Relaxed structures: CdBr2 on Mo0.25W0.75Se2

In the stack, the two sheets are strained by up to about 3% to share a cell.

The stack (Br38Cd19Mo7Se56W21), relaxed in r2SCAN+rVV10:
141
Lattice="17.4303 0 0 8.7152 15.0951 0 0 0 24.036" pbc="T T F"
Se 3.735 0.719 7.001
Se 12.45 0.717 6.997
Se 9.339 1.796 6.994
Se 18.053 1.801 6.994
Se 6.225 2.874 6.995
Se 14.941 2.876 7.001
Se 3.112 3.954 6.998
Se 11.829 3.955 6.995
Se 8.715 5.033 6.996
Se 17.432 5.031 6.995
Se 5.602 6.109 6.996
Se 14.317 6.109 6.997
Se 11.205 7.19 6.997
Se 19.921 7.187 6.999
Se 8.092 8.266 6.996
Se 16.807 8.265 6.992
Se 13.694 9.344 7
Se 22.411 9.345 6.998
Se 10.585 10.422 6.996
Se 19.299 10.425 6.993
Se 7.47 11.5 7
Se 16.184 11.502 6.994
Se 13.073 12.578 6.995
Se 21.787 12.58 6.995
Se 9.962 13.656 6.992
Se 18.676 13.658 7.001
Se 15.563 14.736 6.998
Se 24.275 14.735 6.993
Mo -0.001 0.001 8.658
W 8.712 0.004 8.667
W 5.609 1.079 8.668
W 14.315 1.071 8.666
W 2.484 2.162 8.668
Mo 11.208 2.158 8.665
W 8.091 3.227 8.661
W 16.814 3.237 8.668
Mo 4.98 4.311 8.667
W 13.691 4.318 8.668
W 10.589 5.394 8.664
W 19.297 5.385 8.668
W 7.464 6.475 8.665
Mo 16.186 6.467 8.664
W 4.364 7.549 8.668
W 13.07 7.541 8.669
Mo 9.959 8.627 8.668
W 18.672 8.632 8.66
W 6.846 9.697 8.669
W 15.569 9.704 8.662
W 12.447 10.787 8.669
Mo 21.165 10.783 8.667
W 9.346 11.861 8.663
W 18.048 11.855 8.664
Mo 14.939 12.939 8.667
W 23.65 12.941 8.665
W 11.827 14.011 8.665
W 20.549 14.018 8.67
Se 3.733 0.722 10.335
Se 12.451 0.719 10.341
Se 9.343 1.8 10.331
Se 18.047 1.794 10.333
Se 6.229 2.872 10.334
Se 14.939 2.873 10.336
Se 3.112 3.953 10.342
Se 11.826 3.958 10.335
Se 8.712 5.03 10.322
Se 17.433 5.033 10.339
Se 5.602 6.106 10.338
Se 14.32 6.11 10.34
Se 11.201 7.189 10.339
Se 19.921 7.194 10.331
Se 8.091 8.264 10.34
Se 16.812 8.266 10.324
Se 13.698 9.341 10.335
Se 22.41 9.346 10.341
Se 10.584 10.426 10.34
Se 19.292 10.425 10.329
Se 7.476 11.501 10.331
Se 16.183 11.495 10.332
Se 13.072 12.581 10.34
Se 21.788 12.578 10.341
Se 9.959 13.662 10.325
Se 18.673 13.657 10.337
Se 15.565 14.736 10.341
Se 24.28 14.731 10.328
Br 15.447 0.442 13.893
Br 8.561 1.225 13.89
Br 1.694 2.024 13.887
Br 12.236 2.813 13.886
Br 5.352 3.619 13.888
Br 15.904 4.407 13.882
Br 9.03 5.203 13.899
Br 19.572 5.991 13.885
Br 12.697 6.792 13.883
Br 5.815 7.587 13.884
Br 16.359 8.382 13.898
Br 9.484 9.173 13.884
Br 20.039 9.964 13.891
Br 13.151 10.765 13.883
Br 23.699 11.559 13.886
Br 16.827 12.356 13.888
Br 9.941 13.141 13.897
Br 20.493 13.941 13.88
Br 13.613 14.734 13.882
Cd 0.311 0.171 15.462
Cd 10.861 0.963 15.458
Cd 3.979 1.758 15.458
Cd 14.53 2.554 15.457
Cd 7.648 3.347 15.46
Cd 18.2 4.142 15.457
Cd 11.32 4.937 15.459
Cd 4.437 5.732 15.459
Cd 14.985 6.524 15.46
Cd 8.108 7.323 15.459
Cd 18.659 8.114 15.459
Cd 11.776 8.909 15.458
Cd 22.327 9.704 15.458
Cd 15.446 10.499 15.459
Cd 8.567 11.292 15.46
Cd 19.117 12.089 15.459
Cd 12.238 12.881 15.458
Cd 22.784 13.677 15.458
Cd 15.905 14.471 15.457
Br 13.153 0.699 17.031
Br 6.272 1.495 17.029
Br 16.824 2.29 17.029
Br 9.942 3.082 17.028
Br 3.061 3.878 17.03
Br 13.611 4.672 17.029
Br 6.731 5.467 17.029
Br 17.282 6.26 17.028
Br 10.402 7.056 17.03
Br 20.952 7.849 17.03
Br 14.07 8.645 17.029
Br 7.191 9.439 17.03
Br 17.741 10.234 17.029
Br 10.86 11.027 17.031
Br 21.409 11.824 17.029
Br 14.53 12.616 17.028
Br 25.079 13.412 17.028
Br 18.199 14.206 17.03
Br 11.319 14.999 17.029
